Relaxed surfaces of BMg15Si15AlAs24P8 (P1)

Miller indices refer to the conventional cell with roughly a = 12.1 Å, b = 11.6 Å, c = 11.6 Å, alpha = 90.0°, beta = 118.1°, gamma = 90.0°. A slab's termination, or an adsorbate's site, needn't be the most stable one. Unless it was free, the lattice is the bulk crystal's, which may come from another functional.

A (110) slab (2 Al, 48 As, 2 B, 30 Mg, 16 P and 30 Si atoms), relaxed in r2SCAN with the first 57 atoms held:
128
Lattice="11.5383 0 0 5.6927 15.779 0 0 0 28.4984" pbc="T T F"
As 5.545 0.811 11.227
Mg 4.295 6.652 11.213
As 11.643 8.692 11.228
As 11.379 0.75 11.262
Mg 10.091 6.627 11.256
As 5.993 8.725 11.318
As 11.385 12.824 11.258
As 5.761 12.716 11.431
Si 15.79 14.568 11.36
P 8.604 14.616 13.007
As 8.829 2.945 13.122
Mg 7.143 4.901 13.086
P 14.365 14.594 13.079
Mg 1.488 0.903 13.234
Mg 7.272 0.887 13.177
As 3.072 2.945 13.174
Mg 12.9 4.879 13.151
As 14.189 10.791 13.167
Si 7.288 12.812 13.248
Al 12.854 12.779 13.175
Si 7.232 8.87 13.342
Si 12.82 8.957 13.251
As 8.638 7.016 13.395
As 2.729 7.069 13.362
As 8.677 10.837 13.466
P 5.746 8.797 15.032
As 5.538 5.052 15.1
Si 4.296 7.054 15.127
P 11.264 9.153 15.055
Mg 4.327 10.895 15.107
As 5.933 12.949 15.139
Mg 10.004 14.835 15.099
Mg 15.76 14.918 15.115
Si 4.291 3.059 15.181
Si 10.049 3.122 15.162
As 11.324 5.133 15.177
Si 10.065 7.161 15.239
B 10.078 10.896 15.196
As 11.393 12.632 15.18
As 5.774 1.222 15.291
As 11.537 1.288 15.343
P 8.648 3.021 16.94
P 2.898 3.036 16.975
Mg 12.879 9.201 17.036
As 8.797 11.105 17.012
Si 7.244 1.249 17.124
Mg 7.201 5.107 17.093
Mg 13.018 5.136 17.132
As 3.001 7.225 17.067
Mg 7.166 9.037 17.104
Si 7.24 13.029 17.058
Si 12.773 12.965 17.133
As 8.44 15.047 17.138
As 14.071 14.958 17.089
Si 1.501 1.278 17.163
As 8.861 7.092 17.239
As 14.404 11.277 17.236
P 5.847 0.17 6.921
As 6.253 4.435 6.917
As 11.201 12.292 6.934
As 5.431 12.581 7.032
P 11.095 0.784 7.154
As 11.6 3.938 7.238
As 11.613 8.592 7.281
As 5.859 8.767 7.337
Mg 4.78 2.42 7.533
Mg 10.395 6.25 7.629
Mg 4.709 6.377 7.593
Si 10.4 14.362 7.721
Si 15.993 14.588 7.838
B 10.382 2.41 7.94
Si 10.275 10.398 7.865
Si 4.519 10.58 7.916
Si 7.132 4.559 9.033
Mg 7.096 0.562 9.137
Mg 1.285 0.758 9.089
As 2.593 6.464 9.124
P 14.263 10.368 9.133
Mg 12.755 12.389 9.117
As 8.74 2.659 9.221
Si 12.796 4.475 9.221
As 8.427 6.539 9.245
Si 12.939 8.489 9.245
P 8.521 10.377 9.161
Mg 7.07 12.468 9.178
As 8.638 14.498 9.21
As 2.885 2.771 9.32
Si 7.196 8.535 9.288
As 14.421 14.339 9.451
P 5.818 4.543 10.937
P 11.515 4.516 11.067
Si 10.141 2.737 11.194
Si 4.344 2.828 11.191
Mg 4.249 10.631 11.222
Mg 10.001 10.691 11.24
Si 9.928 14.627 11.207
P 5.804 12.993 18.828
P 11.461 13.033 18.954
As 6.021 1.436 19.111
As 11.735 1.412 19.09
Mg 4.284 3.365 19.143
Si 4.296 7.347 19.083
As 5.575 9.31 19.122
As 11.414 9.317 19.139
Si 10.07 11.259 19.112
Mg 15.826 15.06 19.141
Mg 9.977 3.316 19.165
As 5.698 5.484 19.157
Si 4.288 11.305 19.172
Mg 10.065 15.163 19.247
As 11.465 5.459 19.255
Si 10.091 7.405 19.268
Si 13.362 5.453 20.487
Al 7.595 5.46 20.586
Mg 7.518 13.427 20.647
Si 1.902 1.523 20.66
Si 7.775 1.489 20.662
Mg 7.624 9.422 20.742
Mg 13.455 9.486 20.724
Mg 13.302 13.316 20.686
P 3.037 7.218 20.95
P 8.888 7.292 21.107
As 9.074 11.475 21.156
As 14.974 11.475 21.298
As 8.629 3.449 21.434
As 2.791 3.551 21.367
As 14.546 15.474 21.422
As 8.713 15.594 21.518

A (110) slab (2 Al, 48 As, 2 B, 30 Mg, 16 P and 30 Si atoms), relaxed in r2SCAN with the first 57 atoms held:
128
Lattice="11.5383 0 0 5.6927 15.779 0 0 0 28.4616" pbc="T T F"
P 5.736 0.306 11.223
P 11.253 0.662 11.245
Mg 4.317 2.403 11.297
As 5.923 4.457 11.329
Mg 9.994 6.344 11.289
Mg 4.211 6.426 11.305
As 11.22 12.339 11.29
Si 9.978 14.341 11.317
B 10.067 2.405 11.386
As 11.382 4.14 11.37
Si 9.974 10.346 11.372
Si 4.193 10.409 11.352
As 5.467 12.421 11.367
Si 15.747 14.448 11.429
As 11.456 8.509 11.481
As 5.681 8.575 11.533
P 14.33 10.308 13.13
Mg 1.33 0.709 13.226
As 8.786 2.614 13.202
Si 7.229 4.537 13.248
P 8.58 10.324 13.165
Mg 7.155 0.545 13.294
Si 12.762 4.473 13.323
As 2.522 6.467 13.28
As 8.43 6.555 13.329
Si 12.926 8.536 13.314
Mg 7.162 12.423 13.322
Mg 12.883 12.394 13.283
As 8.683 14.512 13.257
As 2.855 2.785 13.426
Si 7.183 8.565 13.353
As 14.543 14.379 13.429
P 5.812 4.529 15.032
Si 10.133 2.724 15.22
P 11.48 4.508 15.152
Mg 4.223 10.622 15.221
Mg 9.999 10.681 15.244
Si 9.942 14.622 15.245
As 11.379 0.75 15.324
As 5.545 0.811 15.29
Si 4.341 2.814 15.256
Mg 10.091 6.627 15.318
Mg 4.295 6.652 15.276
As 11.643 8.692 15.291
As 11.385 12.824 15.321
As 5.993 8.725 15.38
Si 15.79 14.568 15.423
As 5.761 12.716 15.494
Mg 7.143 4.901 17.148
P 8.604 14.616 17.069
P 14.365 14.594 17.142
Mg 7.272 0.887 17.24
As 3.072 2.945 17.237
As 8.829 2.945 17.185
Mg 12.9 4.879 17.214
As 14.189 10.791 17.23
Al 12.854 12.779 17.238
P 5.714 11.785 7.036
P 11.398 11.883 7.043
As 5.534 8.066 7.147
As 11.259 8.165 7.093
As 0.368 0.184 7.176
As 11.538 4.476 7.173
As 6.406 0.259 7.279
As 5.939 4.37 7.493
Mg 10.406 2.18 7.693
Mg 16.116 13.97 7.744
Mg 4.686 2.083 7.777
Si 4.684 10.133 7.838
Mg 10.406 14.123 7.821
Si 10.292 6.21 7.902
Si 10.412 10.198 7.852
Si 4.579 6.178 8.094
P 2.74 6.13 9.222
P 8.553 6.157 9.229
Mg 12.871 8.211 9.24
Mg 7.002 12.166 9.231
Mg 12.775 12.172 9.181
Si 1.199 0.446 9.301
As 2.649 2.269 9.317
Al 12.825 4.224 9.287
Mg 7.078 8.189 9.314
Si 7.168 0.358 9.445
Si 7.306 4.27 9.437
As 8.698 10.181 9.411
As 14.496 10.202 9.376
As 8.39 14.355 9.542
As 14.287 14.283 9.6
As 8.686 2.315 9.684
Mg 1.496 0.891 17.27
Si 12.832 8.924 17.312
Si 7.291 12.787 17.283
As 2.776 7.06 17.447
Si 7.19 8.845 17.424
As 8.644 7.013 17.479
As 8.659 10.789 17.467
P 11.264 9.106 19.119
Si 4.291 3.147 19.239
Si 10.068 3.188 19.208
As 5.556 5.111 19.228
P 5.72 8.831 19.16
B 10.068 10.795 19.155
As 11.306 12.608 19.158
As 5.963 12.954 19.227
Mg 9.924 14.787 19.241
As 5.637 1.196 19.297
As 11.338 5.167 19.278
Mg 4.223 10.9 19.32
Mg 15.694 14.843 19.266
As 11.449 1.235 19.393
Si 4.209 7.094 19.359
Si 9.973 7.161 19.436
Si 7.527 1.159 20.519
Si 1.806 1.183 20.623
Si 7.773 13.005 20.634
Si 13.078 12.844 20.651
Mg 7.607 5.226 20.826
Mg 7.599 9.078 20.848
Mg 13.391 5.206 20.864
Mg 13.182 9.173 20.859
P 8.743 2.933 21.009
P 3.033 2.944 21.096
As 9.159 11.206 21.097
As 13.999 14.921 21.313
As 3.268 7.252 21.452
As 8.497 15.026 21.521
As 9.123 7.164 21.573
As 14.407 11.346 21.596

A (1-10) slab (2 Al, 48 As, 2 B, 30 Mg, 16 P and 30 Si atoms), relaxed in r2SCAN with the first 56 atoms held:
128
Lattice="11.5383 0 0 5.6714 15.7909 0 0 0 28.5452" pbc="T T F"
Mg 7.17 8.132 11.347
Mg 12.954 8.19 11.335
As 5.523 10.11 11.345
Mg 12.837 12.15 11.295
Si 7.232 0.122 11.415
As 5.993 2.152 11.426
As 11.643 2.244 11.399
Si 7.183 4.186 11.421
Si 12.926 4.227 11.395
As 11.227 10.14 11.408
Si 1.281 0.207 11.51
As 11.456 6.057 11.508
Mg 7.012 12.205 11.464
As 5.681 6 11.57
P 5.397 14.184 11.568
P 8.58 4.239 13.189
P 2.792 4.276 13.176
As 2.65 0.151 13.344
Mg 4.223 2.166 13.329
Si 9.974 6.026 13.348
Si 4.277 10.064 13.321
B 15.749 13.911 13.295
Mg 9.999 13.999 13.3
Mg 9.999 2.139 13.387
Si 4.193 6.041 13.412
As 8.754 8.036 13.388
As 2.973 8.087 13.391
Si 10.023 10.021 13.408
As 14.469 12.084 13.365
As 14.348 15.64 13.367
As 8.537 11.847 13.519
As 5.526 13.794 15.026
P 5.624 9.995 15.105
P 11.494 10.113 15.135
Mg 12.883 3.963 15.244
Si 6.906 11.822 15.21
Mg 7.162 3.923 15.27
As 11.22 5.955 15.341
Mg 7.044 7.911 15.317
Mg 12.825 7.975 15.344
Si 12.911 11.891 15.279
As 11.605 13.811 15.346
Al 6.987 15.782 15.327
As 5.761 1.734 15.397
As 5.467 5.872 15.417
Si 12.959 15.707 15.353
As 11.385 1.899 15.517
P 8.498 15.739 17.144
P 8.604 0.019 17.17
Si 4.251 1.664 17.248
As 3.005 3.667 17.212
Mg 4.235 9.668 17.205
Mg 9.977 9.708 17.233
As 8.204 11.713 17.201
Mg 15.676 13.707 17.23
As 14.112 11.657 17.285
P 11.401 2.722 7.06
As 11.55 6.395 7.052
P 5.596 2.81 7.177
As 5.883 6.487 7.198
As 10.856 14.519 7.23
As 5.539 10.144 7.419
As 11.149 10.285 7.392
As 5.24 14.352 7.432
Mg 12.393 12.526 7.734
Mg 1.023 0.625 7.761
Mg 6.747 0.647 7.827
Si 12.401 4.425 7.83
Mg 6.807 12.387 7.786
Si 6.686 4.44 7.946
Al 12.557 8.411 7.913
Si 6.867 8.384 8.063
Mg 10.134 2.401 9.245
Mg 10.092 6.375 9.238
Mg 4.251 6.397 9.339
P 8.657 8.469 9.294
P 14.394 8.457 9.29
As 14.469 12.226 9.309
Mg 4.281 2.359 9.35
As 2.609 4.39 9.402
Si 4.189 10.248 9.376
Si 9.96 10.359 9.383
Si 10.05 14.28 9.362
As 8.434 4.406 9.459
As 8.706 12.327 9.508
Si 15.796 14.174 9.501
As 2.754 0.202 9.633
As 8.669 0.237 9.566
P 11.41 14.239 11.222
Mg 9.877 13.689 17.249
Si 9.941 1.856 17.294
As 8.654 3.836 17.432
Si 4.207 5.661 17.385
Si 9.983 5.78 17.351
As 2.757 7.508 17.419
As 8.413 7.551 17.535
P 11.407 5.742 19.131
As 5.623 1.587 19.158
As 11.259 1.638 19.266
Mg 1.378 3.712 19.283
P 5.469 5.703 19.333
Si 12.923 7.415 19.31
As 5.792 9.522 19.296
Si 12.845 11.408 19.288
Si 7.058 11.492 19.26
Mg 12.959 15.431 19.301
Mg 7.178 15.559 19.283
As 11.605 9.418 19.379
As 11.449 13.342 19.361
As 5.679 13.411 19.356
Mg 7.095 3.693 19.544
Si 7.037 7.511 19.509
B 3.906 5.491 20.524
Si 15.34 13.362 20.636
Si 9.567 13.498 20.624
Si 3.972 1.699 20.722
Si 9.59 1.518 20.858
Mg 9.6 5.432 20.92
Mg 3.773 9.297 20.851
Mg 9.443 9.375 20.869
P 14.143 11.566 21.117
P 8.358 11.707 21.089
As 2.645 6.962 21.271
As 3.095 3.793 21.379
As 8.669 15.497 21.525
As 8.003 7.36 21.581
As 14.379 15.247 21.555
As 8.477 3.198 21.787

A (12-2) slab (3 Al, 72 As, 3 B, 45 Mg, 24 P and 45 Si atoms), relaxed in r2SCAN with the first 64 atoms held:
192
Lattice="16.3543 0 0 0.1345 21.4553 0 0 0 25.0183" pbc="T T F"
As 15.3 8.042 11.245
As 2.939 2.722 11.336
As 11.15 2.741 11.325
Si 1.061 4.03 11.269
As 7.074 8.084 11.287
As 11.05 13.493 11.296
As 15.277 18.769 11.312
As 7.172 18.879 11.349
Si 5.115 9.39 11.404
Si 13.348 9.399 11.384
As 3.356 13.638 11.35
Si 1.255 14.885 11.398
Si 9.119 14.88 11.381
Si 13.401 20.184 11.415
Si 5.296 20.285 11.401
Mg 5.112 4.075 11.531
Mg 13.318 4.152 11.501
As 3.213 8.008 11.531
Mg 1.085 9.475 11.497
Mg 9.272 9.464 11.528
As 7.031 13.675 11.52
Mg 13.359 14.832 11.49
B 5.209 14.867 11.474
Mg 1.085 20.194 11.497
Mg 9.364 20.223 11.481
As 7.327 2.702 11.597
As 15.473 2.729 11.551
Si 9.215 4.055 11.552
As 11.413 8.025 11.598
As 15.685 13.499 11.576
As 11.514 18.79 11.581
As 3.358 18.952 11.581
As 1.156 5.405 13.211
As 5.238 10.678 13.314
As 13.534 10.789 13.294
P 5.074 15.958 13.278
As 1.311 16.194 13.322
As 13.412 0.068 13.357
As 5.301 0.151 13.388
Al 7.175 12.115 13.449
As 9.444 16.114 13.354
Si 3.281 17.448 13.366
Mg 7.193 17.379 13.439
Mg 2.996 1.375 13.508
Si 7.302 1.419 13.541
Mg 11.162 1.4 13.528
Si 15.347 1.395 13.496
Si 3.105 6.711 13.475
Mg 15.306 6.741 13.472
Mg 7.113 6.813 13.53
Mg 3.109 12.079 13.471
Mg 11.271 12.084 13.468
Si 15.466 12.131 13.482
Si 11.389 17.437 13.506
Mg 15.362 17.406 13.501
Si 11.274 6.744 13.586
P 9.138 10.812 13.632
P 9.053 0.016 13.662
P 0.815 0.056 13.669
As 9.294 5.34 13.666
P 4.989 5.458 13.651
P 13.119 5.482 13.655
P 0.921 10.799 13.657
P 13.21 16.109 13.774
As 3.028 8.044 6.797
As 6.733 2.659 6.92
As 11.215 7.999 6.882
As 15.347 13.273 6.862
As 7.129 13.491 6.858
As 3.107 18.538 6.859
As 11.215 18.628 6.856
As 15.748 2.915 7.13
As 11.693 2.529 7.334
As 7.498 7.796 7.343
As 15.689 8.02 7.315
As 11.573 13.209 7.324
As 15.668 18.428 7.272
As 2.767 2.937 7.415
As 3.45 13.255 7.354
As 7.474 18.478 7.375
Mg 5.215 9.118 7.67
Mg 13.35 9.248 7.672
Mg 1.125 14.527 7.686
Mg 9.327 14.597 7.702
Si 1.321 19.551 7.735
Mg 5.216 19.809 7.701
Mg 13.402 19.772 7.686
Mg 9.11 3.669 7.773
Si 5.016 3.779 7.846
Si 9.458 8.999 7.795
Si 1.37 9.107 7.811
Si 13.6 14.305 7.757
Si 9.486 19.659 7.791
Si 13.691 3.703 7.869
Si 5.41 14.37 7.93
B 0.981 3.867 8.051
As 9.304 0.124 9.135
As 1.187 21.338 9.133
As 13.43 5.531 9.183
Mg 2.976 6.83 9.18
As 9.327 10.827 9.22
As 13.488 16.117 9.192
Mg 15.303 1.335 9.333
Mg 7.009 1.449 9.273
As 5.202 5.522 9.325
Si 15.437 6.745 9.262
Mg 11.119 6.8 9.272
As 1.271 10.909 9.284
Mg 7.093 12.243 9.291
Mg 15.312 12.175 9.307
Mg 11.26 17.524 9.292
Mg 3.113 17.571 9.337
Al 3.004 1.313 9.359
Si 11.33 1.367 9.361
P 0.914 5.295 9.351
Si 7.249 6.693 9.399
Si 11.313 12.108 9.387
Si 3.311 12.155 9.415
Si 15.468 17.411 9.374
P 4.985 0.038 9.528
Si 7.252 17.444 9.49
P 13.132 0.017 9.558
P 5.061 10.734 9.578
P 13.165 10.804 9.623
P 1.001 16.165 9.579
P 9.125 16.214 9.609
P 9.063 5.358 9.697
As 5.275 16.037 9.659
As 3.102 18.826 15.3
As 15.074 2.789 15.357
As 7.398 2.919 15.387
B 9.269 4.132 15.45
As 2.922 8.093 15.355
As 11.176 8.198 15.414
As 7.087 13.51 15.383
As 15.274 13.502 15.382
Si 5.186 14.803 15.356
As 11.214 18.859 15.365
Si 5.295 4.179 15.507
Si 13.128 4.157 15.487
Si 1.038 9.489 15.519
Si 9.273 9.567 15.492
Si 1.147 20.173 15.485
As 11.06 2.926 15.642
Mg 0.955 4.157 15.573
Si 13.338 14.828 15.621
As 7.328 18.84 15.628
Si 9.273 20.195 15.555
As 3.299 2.856 15.718
As 15.434 8.161 15.725
Mg 5.016 9.579 15.668
Mg 13.296 9.648 15.699
As 3.214 13.518 15.684
Mg 9.193 14.928 15.729
Mg 1.051 14.958 15.679
As 15.539 18.855 15.719
Mg 5.194 20.304 15.69
As 7.282 8.285 15.811
As 11.391 13.502 15.75
Mg 13.351 20.319 15.774
Si 7.377 6.316 16.927
Si 3.328 1.011 17.108
Si 15.564 6.305 17.113
Si 3.352 11.721 17.14
Si 7.446 17.083 17.096
Al 11.295 1.03 17.245
P 9.111 5.007 17.22
Mg 11.238 6.355 17.175
Si 11.523 11.715 17.203
Si 15.638 17.058 17.17
Mg 15.243 1.112 17.331
Mg 7.178 1.179 17.337
Mg 2.991 6.447 17.301
Mg 7.145 11.889 17.337
Mg 3.046 17.256 17.309
Mg 15.358 11.871 17.369
As 5.367 16.016 17.353
Mg 11.253 17.26 17.374
As 1.435 21.339 17.511
As 13.542 5.184 17.573
As 5.398 5.314 17.575
As 1.33 10.586 17.578
As 9.488 10.602 17.598
As 9.42 21.189 17.648
As 13.603 15.964 17.657
P 0.874 5.27 17.91
P 13.152 0.029 17.977
P 5.014 0.069 17.951
P 5.009 10.72 17.986
P 13.209 10.74 18.031
P 0.957 16.061 18.002
P 9.089 16.118 18.014

A (-122) slab (3 Al, 72 As, 3 B, 45 Mg, 24 P and 45 Si atoms), relaxed in r2SCAN with the first 64 atoms held:
192
Lattice="16.3393 0 0 -0.1113 21.4555 0 0 0 25.0091" pbc="T T F"
P 8.97 10.704 11.248
P 0.894 0.005 11.327
Si 3.123 4.085 11.273
P 4.927 5.403 11.252
P 13.101 5.378 11.299
P 0.808 10.665 11.309
P 13.419 15.881 11.317
P 4.753 16.029 11.277
P 8.927 21.447 11.287
Mg 15.229 4.008 11.423
Si 7.178 9.333 11.449
Si 15.328 9.323 11.393
Mg 11.15 9.399 11.384
Si 2.898 14.716 11.439
Mg 7.044 14.765 11.426
Si 7.091 20.118 11.434
Mg 7.088 4.085 11.453
Mg 2.996 9.428 11.486
As 13.412 10.602 11.514
Si 11.35 14.692 11.461
B 15.23 14.8 11.453
As 0.778 15.99 11.517
Mg 2.894 20.125 11.461
Mg 11.094 20.136 11.451
Si 15.274 20.219 11.506
As 13.392 0.075 11.644
Si 11.277 4.092 11.587
As 1.145 5.311 11.598
As 9.346 5.391 11.641
As 5.262 10.714 11.633
As 9.402 16.058 11.554
As 5.143 21.448 11.578
As 3.222 2.71 13.213
As 11.297 13.396 13.347
As 15.196 13.62 13.283
As 7.208 18.715 13.318
Mg 5.111 6.676 13.431
Mg 13.223 6.748 13.414
As 7.332 7.988 13.409
As 15.458 8.03 13.36
Mg 9.132 12.038 13.42
Mg 0.942 12.063 13.409
Al 13.276 12.05 13.443
As 3.138 13.415 13.38
Mg 5.027 17.341 13.42
Mg 13.258 17.315 13.428
As 15.341 18.825 13.391
Mg 1.059 1.291 13.451
Si 5.115 1.33 13.505
Mg 9.225 1.287 13.466
Si 0.993 6.645 13.535
Si 0.857 17.407 13.487
Si 9.138 17.374 13.495
Si 13.24 1.355 13.638
As 15.178 2.649 13.648
As 7.053 2.675 13.616
Si 9.303 6.657 13.605
As 2.911 8.009 13.645
Si 5.074 12.067 13.557
As 2.838 18.699 13.612
As 11.076 18.682 13.588
As 11.339 2.858 13.696
As 11.081 8.171 13.665
As 6.974 13.447 13.761
P 4.857 10.91 6.942
P 0.801 16.039 6.946
P 8.992 16.164 6.928
P 4.878 21.417 6.91
P 13.142 0.052 6.979
P 8.725 5.378 7.02
P 13.123 10.825 6.969
As 1.299 0.048 7.148
P 1.37 5.143 7.19
As 13.688 5.556 7.29
As 9.421 10.927 7.334
As 5.278 16.266 7.345
As 9.486 0.122 7.421
As 1.101 11.069 7.401
As 13.496 16.306 7.383
As 4.802 5.334 7.466
Mg 15.218 9.626 7.606
Mg 7.028 9.782 7.599
Mg 2.974 14.969 7.633
Mg 11.139 15.054 7.627
Mg 7.011 20.318 7.609
Mg 15.201 20.375 7.559
Mg 11.096 4.43 7.692
Si 11.446 9.789 7.75
Si 3.154 20.44 7.677
Si 3.165 9.967 7.796
Si 7.316 15.17 7.751
Si 7.08 4.321 7.866
Si 15.687 4.343 7.851
Si 15.476 15.198 7.921
Si 11.42 20.466 7.859
B 2.91 4.341 8.025
As 11.3 7.884 9.075
Mg 5.01 1.137 9.174
As 15.368 2.562 9.159
As 3.086 8.149 9.221
As 7.199 13.346 9.173
Mg 0.85 17.34 9.215
As 3.057 18.684 9.209
Al 1.043 1.215 9.291
Mg 13.151 1.244 9.269
As 7.17 2.533 9.298
As 2.975 2.785 9.319
Mg 1.071 6.569 9.326
Mg 9.036 6.551 9.278
Mg 5.01 11.937 9.308
Mg 13.234 11.933 9.296
Mg 9.066 17.284 9.251
As 11.3 18.619 9.281
Si 9.183 1.284 9.439
Si 13.289 6.6 9.371
Si 4.962 6.725 9.421
Si 9.152 12.019 9.404
Si 4.981 17.341 9.424
As 15.22 7.917 9.515
As 6.937 8.025 9.488
Si 0.883 12.064 9.548
As 11.091 13.358 9.547
Si 13.315 17.329 9.49
As 2.849 13.32 9.598
As 6.918 18.681 9.582
As 15.108 18.83 9.607
As 11.06 2.713 9.675
As 15.321 13.564 9.666
P 0.768 5.307 15.315
Si 15.326 14.85 15.348
P 0.805 16.151 15.319
P 4.835 21.434 15.304
P 9.424 5.182 15.363
P 4.918 10.71 15.361
P 13.152 10.691 15.387
P 8.967 16.121 15.362
P 13.012 21.415 15.391
Mg 3.009 4.025 15.533
Si 15.225 4.033 15.539
B 11.232 4.108 15.489
Si 2.989 20.131 15.534
Si 11.186 20.074 15.524
Si 7.374 3.955 15.613
As 13.119 5.292 15.557
Si 3.082 9.384 15.567
Si 11.29 9.471 15.638
Mg 11.062 14.705 15.618
Mg 6.959 20.024 15.629
As 5.388 5.313 15.658
Mg 15.169 9.246 15.735
Mg 7.073 9.346 15.695
As 1.08 10.654 15.702
Mg 2.902 14.748 15.661
Si 7.134 14.83 15.661
As 13.325 16.057 15.728
Mg 15.129 20.062 15.729
As 9.211 21.311 15.683
As 1.021 21.448 15.745
As 9.296 10.758 15.759
As 5.15 16.105 15.77
Al 9.392 1.818 17.051
Mg 13.25 1.765 17.132
Si 1.245 1.867 17.103
Si 13.323 7.032 17.144
Si 5.377 7.097 17.121
Si 1.216 12.507 17.069
Mg 5.082 1.642 17.201
Mg 13.201 12.37 17.195
Si 9.38 12.571 17.196
Si 5.255 17.927 17.196
Si 13.456 17.857 17.175
Mg 1.04 6.837 17.276
Mg 9.284 6.791 17.315
Mg 5.075 12.376 17.252
As 15.525 13.626 17.325
Mg 0.97 17.726 17.273
Mg 9.133 17.759 17.26
As 11.22 3.304 17.415
As 15.554 2.949 17.595
As 3.337 8.19 17.578
As 11.451 18.987 17.591
As 3.243 19.057 17.604
As 7.333 2.883 17.664
As 11.429 8.27 17.661
As 7.361 13.669 17.683
As 2.977 2.934 17.974
As 15.147 7.913 18.056
As 7.131 8.078 18.053
As 2.902 13.557 18.053
As 11.115 13.626 18.083
As 15.17 18.885 18.136
As 6.987 18.954 18.11
